Relaxed crystal structures

AgNbSiS4 (R-3m), relaxed in r2SCAN+rVV10:
{"group": "R-3m", "cell": {"a": 3.366, "c": 77.89}, "sites": [["Ag", "6c", 0, 0, 0.2449], ["Nb", "6c", 0, 0, 0.0376], ["Si", "6c", 0, 0, 0.1302], ["S", "6c", 0, 0, 0.1872], ["S", "6c", 0, 0, 0.2758], ["S", "6c", 0, 0, 0.315], ["S", "6c", 0, 0, 0.4457]]}

AgNbSiS4 (Amm2), relaxed in r2SCAN+rVV10:
{"group": "Amm2", "cell": {"a": 3.402, "b": 26.912, "c": 5.857}, "sites": [["Nb", "2a", 0, 0, 0.3333], ["Nb", "2b", 0.5, 0, 0.8459], ["S", "4d", 0, 0.0582, -0.0003], ["S", "4e", 0.5, 0.0568, 0.5109], ["Ag", "4d", 0, 0.1196, 0.3356], ["S", "4d", 0, 0.2123, 0.2799], ["Si", "4d", 0, 0.2131, 0.9121], ["S", "4e", 0.5, 0.1709, 0.8006]]}

AgNbSiS4 (Pnma), relaxed in r2SCAN+rVV10:
{"group": "Pnma", "cell": {"a": 26.819, "b": 3.394, "c": 5.952}, "sites": [["Nb", "4c", 0.2499, 0.25, 0.2011], ["S", "4c", 0.1921, 0.25, 0.5346], ["S", "4c", 0.1945, 0.75, 0.0315], ["Si", "4c", 0.111, 0.25, 0.5476], ["S", "4c", 0.0793, 0.25, -0.1432], ["S", "4c", 0.0931, 0.75, 0.3275], ["Ag", "4c", 0.0041, 0.75, 0.2764]]}

AgNbSiS4 (P4122), relaxed in r2SCAN+rVV10:
{"group": "P4_122", "cell": {"a": 7.254, "c": 10.076}, "sites": [["Ag", "4a", 0, 0.2539, 0], ["Nb", "4b", 0.5, 0.2991, 0], ["Si", "4c", 0.2321, 0.2321, 0.375], ["S", "8d", -0.0042, 0.263, 0.2571], ["S", "8d", 0.4773, 0.2573, 0.2456]]}

AgNbSiS4 (Amm2), relaxed in r2SCAN+rVV10:
{"group": "Amm2", "cell": {"a": 3.394, "b": 27.196, "c": 5.809}, "sites": [["Nb", "2a", 0, 0, 0.3333], ["Nb", "2b", 0.5, 0, 0.8422], ["S", "4d", 0, 0.0574, 0.0028], ["S", "4e", 0.5, 0.0573, 0.5052], ["Ag", "4d", 0, 0.1235, 0.6723], ["S", "4d", 0, 0.2142, 0.571], ["Si", "4d", 0, 0.2119, 0.2009], ["S", "4e", 0.5, 0.1685, 0.0972]]}

AgNbSiS4 (Amm2), relaxed in r2SCAN+rVV10:
{"group": "Amm2", "cell": {"a": 3.351, "b": 143.591, "c": 5.774}, "sites": [["Nb", "2a", 0, 0, 0.3333], ["Nb", "2b", 0.5, 0, 0.8333], ["S", "4d", 0, 0.0108, -0.0003], ["S", "4e", 0.5, 0.0108, 0.4996], ["Ag", "4d", 0, 0.0273, -0.0001], ["Ag", "4e", 0.5, 0.0273, 0.4991], ["S", "4d", 0, 0.0439, -0.0007], ["S", "4e", 0.5, 0.0439, 0.4994], ["Nb", "4d", 0, 0.0547, 0.6656], ["Nb", "4e", 0.5, 0.0547, 0.1658], ["S", "4d", 0, 0.0654, -0.0006], ["S", "4e", 0.5, 0.0654, 0.4993], ["Ag", "4d", 0, 0.082, -0.0006], ["Ag", "4e", 0.5, 0.082, 0.4989], ["S", "4d", 0, 0.0985, -0.0021], ["S", "4e", 0.5, 0.0986, 0.4993], ["Nb", "4d", 0, 0.1092, 0.3297], ["Nb", "4e", 0.5, 0.1094, 0.835], ["S", "4d", 0, 0.1203, 0.9949], ["S", "4e", 0.5, 0.1202, 0.5018], ["Ag", "4d", 0, 0.1323, 0.3261], ["S", "4e", 0.5, 0.1416, 0.7938], ["S", "4d", 0, 0.1499, 0.2739], ["Si", "4d", 0, 0.1499, 0.9002], ["Si", "4d", 0, 0.1638, 0.4094], ["S", "4d", 0, 0.1638, 0.7795], ["S", "4e", 0.5, 0.1718, 0.2916], ["S", "4e", 0.5, 0.1882, 0.7919], ["S", "4d", 0, 0.1964, 0.276], ["Si", "4d", 0, 0.1964, 0.9042], ["Si", "4d", 0, 0.2102, 0.4041], ["S", "4d", 0, 0.2102, 0.776], ["S", "4e", 0.5, 0.2185, 0.2919], ["S", "4e", 0.5, 0.2348, 0.7919], ["S", "4d", 0, 0.2431, 0.2759], ["Si", "4d", 0, 0.2431, 0.904]]}

AgNbSiS4 (Pmma), relaxed in r2SCAN+rVV10:
{"group": "Pmma", "cell": {"a": 27.198, "b": 3.363, "c": 5.955}, "sites": [["Nb", "2e", 0.25, 0, 0.7471], ["Nb", "2f", 0.25, 0.5, 0.2344], ["S", "4i", 0.1925, 0, 0.0788], ["S", "4j", 0.1939, 0.5, 0.5687], ["Ag", "4i", 0.1322, 0, 0.749], ["S", "4i", 0.0388, 0, 0.7941], ["Si", "4i", 0.0399, 0, 0.1523], ["S", "4j", 0.0781, 0.5, 0.2929]]}

AgNbSiS4 (P2/m), relaxed in r2SCAN+rVV10:
{"group": "P2/m", "cell": {"a": 5.729, "b": 3.338, "c": 30.003, "beta": 89.88}, "sites": [["Ag", "2m", 0.1618, 0, 0.0343], ["Ag", "2n", 0.6726, 0.5, 0.0328], ["S", "2m", 0.1669, 0, 0.1172], ["S", "2n", 0.6645, 0.5, 0.1161], ["Nb", "2m", 0.5055, 0, 0.1691], ["Nb", "2n", -0.0077, 0.5, 0.1689], ["S", "2m", 0.1651, 0, 0.2191], ["S", "2n", 0.6636, 0.5, 0.2212], ["S", "2n", 0.2373, 0.5, 0.3158], ["S", "2m", 0.7254, 0, 0.3548], ["Si", "2m", 0.3516, 0, 0.3551], ["Si", "2m", 0.8504, 0, 0.4213], ["S", "2m", 0.2244, 0, 0.4215], ["S", "2n", 0.7363, 0.5, 0.4607]]}

AgNbSiS4 (Pm), relaxed in r2SCAN+rVV10:
{"group": "Pm", "cell": {"a": 5.752, "b": 3.343, "c": 73.586, "beta": 90.72}, "sites": [["S", "1a", 0.83, 0, 0.9792], ["S", "1b", 0.3308, 0.5, 0.9787], ["Nb", "1a", 0.1689, 0, -0.0004], ["Nb", "1b", 0.6664, 0.5, -0.0003], ["S", "1a", 0.8381, 0, 0.0209], ["S", "1b", 0.3365, 0.5, 0.0208], ["Ag", "1a", 0.8438, 0, 0.0531], ["Ag", "1b", 0.343, 0.5, 0.0531], ["S", "1a", 0.8491, 0, 0.0853], ["S", "1b", 0.3491, 0.5, 0.0853], ["Nb", "1a", 0.5188, 0, 0.1064], ["Nb", "1b", 0.0188, 0.5, 0.1064], ["S", "1a", 0.8559, 0, 0.1275], ["S", "1b", 0.3559, 0.5, 0.1275], ["Ag", "1a", 0.8624, 0, 0.1613], ["Ag", "1b", 0.363, 0.5, 0.1613], ["Ag", "1a", 0.2017, 0, 0.1886], ["Ag", "1b", 0.7023, 0.5, 0.1886], ["S", "1a", 0.2089, 0, 0.2224], ["S", "1b", 0.7089, 0.5, 0.2224], ["Nb", "1a", 0.546, 0, 0.2435], ["Nb", "1b", 0.0461, 0.5, 0.2435], ["S", "1a", 0.2157, 0, 0.2646], ["S", "1b", 0.7157, 0.5, 0.2646], ["Ag", "1a", 0.2208, 0, 0.2968], ["Ag", "1b", 0.7209, 0.5, 0.2968], ["S", "1a", 0.226, 0, 0.3292], ["S", "1b", 0.726, 0.5, 0.3292], ["Nb", "1a", 0.8956, 0, 0.3502], ["Nb", "1b", 0.3956, 0.5, 0.3502], ["S", "1a", 0.2327, 0, 0.3712], ["S", "1b", 0.7328, 0.5, 0.3712], ["Ag", "1a", 0.2377, 0, 0.4035], ["Ag", "1b", 0.737, 0.5, 0.4035], ["S", "1a", 0.2422, 0, 0.4358], ["S", "1b", 0.7407, 0.5, 0.4358], ["Nb", "1a", 0.5798, 0, 0.457], ["Nb", "1b", 0.0775, 0.5, 0.4569], ["S", "1a", 0.2476, 0, 0.4774], ["S", "1b", 0.7486, 0.5, 0.4779], ["S", "1b", 0.3332, 0.5, 0.5163], ["S", "1a", 0.8234, 0, 0.5321], ["Si", "1a", 0.4509, 0, 0.5323], ["Si", "1a", 0.9547, 0, 0.5592], ["S", "1a", 0.3276, 0, 0.5594], ["S", "1b", 0.8439, 0.5, 0.5753], ["S", "1b", 0.3492, 0.5, 0.6073], ["S", "1a", 0.8372, 0, 0.6235], ["Si", "1a", 0.4643, 0, 0.6234], ["Si", "1a", 0.9687, 0, 0.6505], ["S", "1a", 0.3416, 0, 0.6505], ["S", "1b", 0.8587, 0.5, 0.6666], ["S", "1b", 0.3637, 0.5, 0.6986], ["S", "1a", 0.8517, 0, 0.7148], ["Si", "1a", 0.4788, 0, 0.7147], ["Si", "1a", 0.9832, 0, 0.7418], ["S", "1a", 0.356, 0, 0.7418], ["S", "1b", 0.8732, 0.5, 0.7579], ["S", "1b", 0.3782, 0.5, 0.7899], ["S", "1a", 0.8663, 0, 0.8061], ["Si", "1a", 0.4934, 0, 0.8061], ["Si", "1a", 0.9977, 0, 0.8331], ["S", "1a", 0.3706, 0, 0.8331], ["S", "1b", 0.8878, 0.5, 0.8492], ["S", "1b", 0.3927, 0.5, 0.8813], ["S", "1a", 0.8816, 0, 0.8972], ["Si", "1a", 0.5087, 0, 0.8974], ["Si", "1a", 0.0136, 0, 0.9242], ["S", "1a", 0.3862, 0, 0.9244], ["S", "1b", 0.9011, 0.5, 0.9402]]}

AgNbSiS4 (P21/c), relaxed in r2SCAN+rVV10:
{"group": "P2_1/c", "cell": {"a": 34.015, "b": 6.639, "c": 5.653, "beta": 90.56}, "sites": [["Ag", "4e", 0.0299, 0.1254, 0.4213], ["Ag", "4e", 0.0299, 0.6246, 0.4195], ["S", "4e", 0.1032, 0.1252, 0.4261], ["S", "4e", 0.1031, 0.625, 0.4265], ["Nb", "4e", 0.1496, 0.1246, 0.7632], ["Nb", "4e", 0.1495, 0.6252, 0.7641], ["S", "4e", 0.1949, 0.1254, 0.431], ["S", "4e", 0.1949, 0.625, 0.4322], ["S", "4e", 0.285, 0.0748, 0.7381], ["Si", "4e", 0.3176, 0.2496, -0.0095], ["S", "4e", 0.3499, 0.4277, 0.7426], ["S", "4e", 0.4068, 0.573, 0.2451], ["Si", "4e", 0.4391, 0.75, -0.003], ["S", "4e", 0.4714, 0.9269, 0.2488]]}

AgNbSiS4 (Amm2), relaxed in r2SCAN+rVV10:
{"group": "Amm2", "cell": {"a": 3.342, "b": 149.089, "c": 5.75}, "sites": [["Nb", "2a", 0, 0, 0.3173], ["Nb", "2b", 0.5, 0, 0.8333], ["S", "4d", 0, 0.0106, -0.0163], ["S", "4e", 0.5, 0.0103, 0.4983], ["Ag", "4d", 0, 0.0219, 0.3197], ["S", "4d", 0, 0.0378, 0.3478], ["S", "4e", 0.5, 0.0373, 0.8493], ["Nb", "4d", 0, 0.0479, 0.0033], ["Nb", "4e", 0.5, 0.048, 0.5258], ["S", "4d", 0, 0.0582, 0.3466], ["S", "4e", 0.5, 0.0586, 0.8489], ["Ag", "4d", 0, 0.0748, 0.3422], ["Ag", "4e", 0.5, 0.0755, 0.8539], ["Ag", "4d", 0, 0.0886, 0.6666], ["Ag", "4e", 0.5, 0.0886, 0.2006], ["S", "4d", 0, 0.1054, 0.6824], ["S", "4e", 0.5, 0.1052, 0.1802], ["Nb", "4d", 0, 0.1159, 0.021], ["Nb", "4e", 0.5, 0.1158, 0.5089], ["S", "4d", 0, 0.1259, 0.6819], ["S", "4e", 0.5, 0.1263, 0.1806], ["S", "4e", 0.5, 0.1454, 0.7595], ["S", "4d", 0, 0.1532, 0.2469], ["Si", "4d", 0, 0.1533, 0.8741], ["Si", "4d", 0, 0.1665, 0.3737], ["S", "4d", 0, 0.1666, 0.7467], ["S", "4e", 0.5, 0.1745, 0.2603], ["S", "4e", 0.5, 0.1903, 0.7606], ["S", "4d", 0, 0.1983, 0.2463], ["Si", "4d", 0, 0.1983, 0.8733], ["Si", "4d", 0, 0.2116, 0.3733], ["S", "4d", 0, 0.2116, 0.7463], ["S", "4e", 0.5, 0.2196, 0.2607], ["S", "4e", 0.5, 0.2354, 0.7607], ["S", "4d", 0, 0.2433, 0.2464], ["Si", "4d", 0, 0.2433, 0.8734]]}

AgNbSiS4 (P-1), relaxed in r2SCAN+rVV10:
{"group": "P-1", "cell": {"a": 3.335, "b": 5.808, "c": 30.244, "alpha": 86.34, "beta": 87.22, "gamma": 89.99}, "sites": [["Ag", "2i", 0.242, 0.3654, 0.0294], ["Ag", "2i", 0.232, 0.8646, 0.0292], ["Nb", "2i", 0.1005, 0.8367, 0.8384], ["Nb", "2i", 0.4004, 0.6763, 0.1618], ["Si", "2i", 0.2828, 0.673, 0.4283], ["Si", "2i", 0.318, 0.4656, 0.3481], ["S", "2i", 0.0742, 0.1456, 0.8909], ["S", "2i", 0.1215, 0.1808, 0.7866], ["S", "2i", 0.1648, 0.6348, 0.6909], ["S", "2i", 0.2344, 0.2259, 0.5326], ["S", "2i", 0.2888, 0.3183, 0.4146], ["S", "2i", 0.3121, 0.8207, 0.3619], ["S", "2i", 0.3774, 0.3215, 0.2114], ["S", "2i", 0.4188, 0.3557, 0.1102]]}
